Relaxed structures from a DFT study of the aqueous cleavage of the Si-Si bond of SiH2F-SiH3 (a cluster model of silicon) by F⁻; 3 further explicit waters

They can include metastable forms and fragments. Learned potentials proposed many of the starting structures.

The reactants' complex (2 F, 11 H, 3 O and 2 Si atoms, charge -1, singlet), relaxed in B3LYP-D4 in a continuum of water:
18
pbc="F F F"
F 2.387 -0.238 0.07
Si 1.534 0.142 -1.278
Si 0.058 1.923 -0.896
F -0.42 -0.558 0.555
O 0.365 -3.04 0.731
O -2.925 -0.706 -0.118
O 0.216 0.46 2.861
H 2.603 0.544 -2.237
H 0.912 -1.092 -1.804
H 0.462 3.092 -1.729
H 0.102 2.357 0.523
H -1.331 1.57 -1.28
H 0.076 -2.092 0.644
H 0.68 -3.283 -0.151
H -3.085 0.059 -0.691
H -1.963 -0.63 0.132
H -0.028 0.088 1.969
H 0.356 1.404 2.698

The products' complex (2 F, 11 H, 3 O and 2 Si atoms, charge -1, singlet), relaxed in B3LYP-D4 in a continuum of water:
18
pbc="F F F"
F 2.232 1.652 1.023
Si 2.019 0.068 0.311
Si -1.39 1.95 -0.966
F 1.817 -1.53 -0.407
O 0.917 -0.372 1.524
O -1.542 -1.542 1.156
O -0.583 -2.508 -1.308
H 1.491 0.684 -0.933
H 3.462 -0.224 0.511
H -0.413 2.819 -1.666
H -2.746 2.544 -1.093
H -1.036 1.855 0.47
H 0.785 0.335 2.174
H -1.085 -2.224 -0.514
H -2.186 -0.821 1.097
H -0.672 -1.094 1.298
H 0.321 -2.191 -1.102
H -1.39 0.6 -1.576

An intermediate (2 F, 11 H, 3 O and 2 Si atoms, charge -1, singlet), relaxed in B3LYP-D4 in a continuum of water:
18
pbc="F F F"
F -1.099 1.528 -1.78
Si -0.099 1.683 -0.302
Si -1.711 0.6 1.034
F 0.951 1.775 1.187
O -1.129 -1.231 -2.276
O 1.966 -0.707 1.53
O 0.767 -2.251 -0.454
H -0.116 3.165 -0.395
H 1.001 0.953 -0.984
H -2.065 1.449 2.209
H -2.986 0.281 0.331
H -1.189 -0.681 1.591
H -1.138 -0.258 -2.184
H -0.449 -1.542 -1.637
H 2.926 -0.677 1.406
H 1.67 0.229 1.453
H 1.2 -1.681 0.227
H 1.501 -2.635 -0.957

An intermediate (2 F, 11 H, 3 O and 2 Si atoms, charge -1, singlet), relaxed in B3LYP-D4 in a continuum of water:
18
pbc="F F F"
F 1.458 -0.135 -1.705
Si 2.281 1.114 -1.019
Si -2.626 -1.456 0.275
F 3.478 1.102 -2.22
O 0.694 -1.035 1.856
O -1.543 1.62 -0.375
O 0.934 1.167 0.379
H 1.8 2.464 -1.365
H 3.215 0.75 0.061
H -2.794 -2.525 -0.803
H -1.606 -2.25 1.109
H -3.839 -1.852 1.114
H 1.384 -1.689 1.659
H -0.141 -1.459 1.566
H -1.601 1.754 -1.335
H -1.952 0.707 -0.219
H 0.867 0.342 0.945
H -0.007 1.379 0.077

An intermediate (2 F, 11 H, 3 O and 2 Si atoms, charge -1, singlet), relaxed in B3LYP-D4 in a continuum of water:
18
pbc="F F F"
F 1.204 1.525 3.241
Si 1.185 0.617 1.757
Si -1.095 1.084 1.396
F -0.252 -2.39 -0.067
O -1.298 -1.447 -2.216
O 1.301 -0.493 0.078
O 0.499 0.616 -2.282
H 1.576 -0.648 2.424
H 2.22 1.458 1.109
H -1.375 2.529 1.636
H -1.593 0.754 0.034
H -1.932 0.324 2.369
H -2.191 -1.135 -2.005
H -0.191 -0.093 -2.363
H 1.121 -0.007 -0.768
H 0.666 -1.314 0.049
H 1.102 0.469 -3.026
H -0.949 -1.85 -1.364

An intermediate (2 F, 11 H, 3 O and 2 Si atoms, charge -1, singlet), relaxed in B3LYP-D4 in a continuum of water:
18
pbc="F F F"
F 2.933 1.004 0.404
Si 1.557 0.154 0.681
Si 0.273 0.616 -2.921
F 1.88 -0.389 2.176
O -0.519 -1.063 1.156
O -1.428 0.269 3.421
O -2.079 -0.73 -0.994
H 0.529 1.193 0.68
H 1.632 -0.918 -0.312
H 1.335 1.4 -2.148
H 0.102 1.627 -4.056
H 1.244 -0.311 -3.652
H -1.139 -0.97 0.377
H -0.387 -2.017 1.274
H -0.634 0.704 3.765
H -1.114 -0.219 2.625
H -2.761 -0.055 -0.846
H -1.423 -0.295 -1.631
